Relaxed structures: Fm-3m TiN(100) on Fm-3m VN(100)

5 cells of TiN(100) on 5 of VN(100), with [03-1] along [01-3]; the film is strained by −3.1% and −3.1% in the plane and +1.2% along its normal. The learned potential PET-MAD placed the film on the substrate, for up to three pairs of terminations. DFT then relaxed up to 6 Å on each side of the interface, with the rest of the substrate held and the rest of the film rigid, and the same atoms of each slab alone.

The interface (60 N, 30 Ti and 30 V atoms), relaxed in r2SCAN+rVV10:
120
Lattice="2.8987 5.7975 0 -5.7975 2.8987 0 0 0 38.4" pbc="T T F"
N -5.793 2.902 7.322
N -2.894 2.902 7.322
N 0.005 2.902 7.322
N -2.894 5.801 7.322
N 0.005 5.801 7.322
V -1.449 1.45 7.57
V -4.348 4.349 7.57
V -1.449 4.349 7.57
V 1.45 4.349 7.57
V -1.449 7.248 7.57
V -2.897 2.895 9.372
V 0.002 2.895 9.372
V -2.897 5.794 9.372
V 0.002 5.794 9.372
V -2.897 8.693 9.372
N -1.445 1.447 9.483
N -4.344 4.346 9.483
N -1.445 4.346 9.483
N 1.453 4.346 9.483
N -1.445 7.245 9.483
N 0 0 11.518
V -1.449 1.449 11.518
N -2.899 2.899 11.518
N 0 2.899 11.518
V -4.348 4.348 11.518
V -1.449 4.348 11.518
V 1.449 4.348 11.518
N -2.899 5.798 11.518
N 0 5.798 11.518
V -1.449 7.247 11.518
V -2.946 2.985 13.465
V 0.047 3.021 13.47
V -2.886 5.633 13.472
V 0.093 5.807 13.469
V 2.799 5.789 13.536
N -1.454 1.512 13.57
N -4.415 4.346 13.584
N 1.507 4.317 13.595
N -1.407 4.355 13.614
N -1.437 7.233 13.553
V -1.453 1.453 15.648
N -5.766 2.912 15.61
N -2.901 2.913 15.601
N -0.001 2.907 15.624
N -2.867 5.811 15.604
N 0.019 5.769 15.608
V -1.412 7.218 15.641
V -4.316 4.398 15.672
V 1.48 4.353 15.712
V -1.456 4.33 15.792
V -0.003 2.742 17.549
V -3.053 2.925 17.529
V 0.175 5.806 17.538
V -2.873 5.959 17.54
V -2.906 8.671 17.533
N -1.449 1.456 17.755
N 1.449 4.326 17.795
N -4.351 4.357 17.761
N -1.419 7.244 17.756
N -1.447 4.347 17.875
Ti -1.464 4.345 19.846
N 2.882 5.793 20.368
Ti 0.237 2.048 20.525
N -1.754 2.347 20.492
Ti -3.76 2.641 20.52
N 0.529 4.056 20.499
N -3.463 4.631 20.493
Ti 0.828 6.046 20.524
N -1.179 6.341 20.495
Ti -3.171 6.637 20.519
N 0.276 2.022 22.564
Ti -1.756 2.345 22.611
N -3.788 2.601 22.561
Ti 0.533 4.054 22.613
Ti -3.467 4.634 22.611
Ti 2.882 5.793 22.634
N 0.855 6.087 22.564
Ti -1.177 6.343 22.611
N -3.209 6.665 22.561
N -1.467 4.343 22.655
Ti 0.269 2.026 24.697
Ti -3.784 2.609 24.696
Ti 0.851 6.079 24.697
Ti -3.201 6.661 24.697
N -1.758 2.317 24.768
N 0.561 4.053 24.769
Ti -1.467 4.344 24.771
N -3.494 4.636 24.768
N 2.882 5.793 24.764
N -1.175 6.372 24.768
N 0.273 2.025 26.874
Ti -1.757 2.315 26.905
N -3.785 2.604 26.874
Ti 0.562 4.055 26.905
N -1.466 4.344 26.874
Ti -3.496 4.634 26.905
Ti 2.881 5.794 26.905
N 0.853 6.083 26.874
Ti -1.177 6.374 26.905
N -3.205 6.663 26.874
Ti 0.269 2.023 29.003
N -1.758 2.313 29.025
Ti -3.789 2.603 29.003
N 0.561 4.052 29.025
Ti -1.47 4.342 29.003
N -3.498 4.632 29.025
N 2.88 5.791 29.025
Ti 0.849 6.081 29.003
N -1.179 6.371 29.025
Ti -3.209 6.661 29.003
Ti -1.758 2.313 31.037
Ti 0.561 4.052 31.037
Ti -3.497 4.632 31.037
Ti 2.88 5.791 31.037
Ti -1.178 6.371 31.037
N 0.272 2.025 31.256
N -3.786 2.604 31.256
N -1.467 4.344 31.256
N 0.852 6.083 31.256
N -3.206 6.663 31.256

The slab of Fm-3m VN(100) alone (30 N and 30 V atoms), relaxed in r2SCAN+rVV10:
60
Lattice="2.8987 5.7975 0 -5.7975 2.8987 0 0 0 24" pbc="T T F"
N -5.793 2.902 6.774
N -2.894 2.902 6.774
N 0.005 2.902 6.774
N -2.894 5.801 6.774
N 0.005 5.801 6.774
V -1.449 1.45 7.022
V -4.348 4.349 7.022
V -1.449 4.349 7.022
V 1.45 4.349 7.022
V -1.449 7.248 7.022
V -2.897 2.895 8.824
V 0.002 2.895 8.824
V -2.897 5.794 8.824
V 0.002 5.794 8.824
V -2.897 8.693 8.824
N -1.445 1.447 8.935
N -4.344 4.346 8.935
N -1.445 4.346 8.935
N 1.453 4.346 8.935
N -1.445 7.245 8.935
N 0 0 10.97
V -1.449 1.449 10.97
N -2.899 2.899 10.97
N 0 2.899 10.97
V -4.348 4.348 10.97
V -1.449 4.348 10.97
V 1.449 4.348 10.97
N -2.899 5.798 10.97
N 0 5.798 10.97
V -1.449 7.247 10.97
V -0.007 0.183 12.925
V 0.021 2.706 12.915
V -2.939 2.887 12.921
V -2.703 5.79 12.937
V -0.173 5.761 12.915
N -1.548 1.425 13.038
N 1.442 4.347 12.967
N -1.485 7.325 13.035
N -1.424 4.24 13.057
N -4.256 4.38 13.059
N -0.01 2.921 15.023
N -2.951 5.787 15.045
N 0.024 5.867 15.004
N -2.887 8.612 14.999
N -2.875 2.902 15.121
V 1.335 4.375 15.071
V -1.312 1.433 15.154
V -4.403 4.292 15.18
V -1.426 4.423 15.173
V -1.438 7.197 15.156
V 0.026 0.077 16.935
V -0.059 5.717 16.944
V 0.007 2.825 16.962
V -2.949 2.939 17.008
V -2.801 5.767 16.955
N 1.472 4.352 17.106
N -1.482 1.424 17.198
N -1.452 7.255 17.231
N -1.431 4.281 17.281
N -4.325 4.388 17.284

The strained slab of Fm-3m TiN(100) alone (30 N and 30 Ti atoms), relaxed in r2SCAN+rVV10:
60
Lattice="2.8987 5.7975 0 -5.7975 2.8987 0 0 0 24" pbc="T T F"
N -1.33 2.021 6.58
N 0.989 3.76 6.58
N -3.069 4.34 6.58
N -0.75 6.079 6.58
N -2.49 8.398 6.58
Ti 0.699 1.731 6.784
Ti -3.359 2.311 6.784
Ti -1.04 4.05 6.784
Ti 1.279 5.789 6.784
Ti -2.779 6.369 6.784
N 0.699 1.731 8.771
Ti -1.33 2.021 8.826
N -3.359 2.311 8.771
Ti 0.989 3.76 8.826
N -1.04 4.05 8.771
Ti -3.069 4.34 8.826
N 1.279 5.789 8.771
Ti -0.75 6.079 8.826
N -2.779 6.369 8.771
Ti -2.49 8.398 8.826
Ti 0.699 1.731 10.874
Ti -3.359 2.311 10.874
Ti -1.04 4.05 10.874
Ti 1.279 5.789 10.874
Ti -2.78 6.369 10.874
N -1.33 2.021 10.959
N 0.989 3.76 10.959
N -3.069 4.34 10.959
N -0.75 6.079 10.959
N -2.49 8.398 10.959
N 0.7 1.731 13.056
Ti -1.33 2.021 13.087
N -3.358 2.311 13.056
Ti 0.989 3.761 13.087
N -1.039 4.05 13.056
Ti -3.07 4.34 13.087
N 1.28 5.789 13.056
Ti -0.75 6.08 13.087
N -2.779 6.369 13.056
Ti -2.49 8.399 13.087
Ti 0.696 1.729 15.185
N -1.332 2.019 15.208
Ti -3.363 2.308 15.185
N 0.987 3.758 15.208
Ti -1.044 4.048 15.185
N -3.071 4.338 15.208
Ti 1.275 5.787 15.185
N -0.752 6.077 15.208
Ti -2.783 6.367 15.185
N -2.491 8.396 15.208
Ti -1.331 2.019 17.219
Ti 0.988 3.758 17.219
Ti -3.071 4.338 17.219
Ti -0.751 6.077 17.219
Ti -2.491 8.396 17.219
N 0.699 1.731 17.438
N -3.36 2.311 17.438
N -1.041 4.05 17.438
N 1.278 5.789 17.438
N -2.78 6.369 17.438
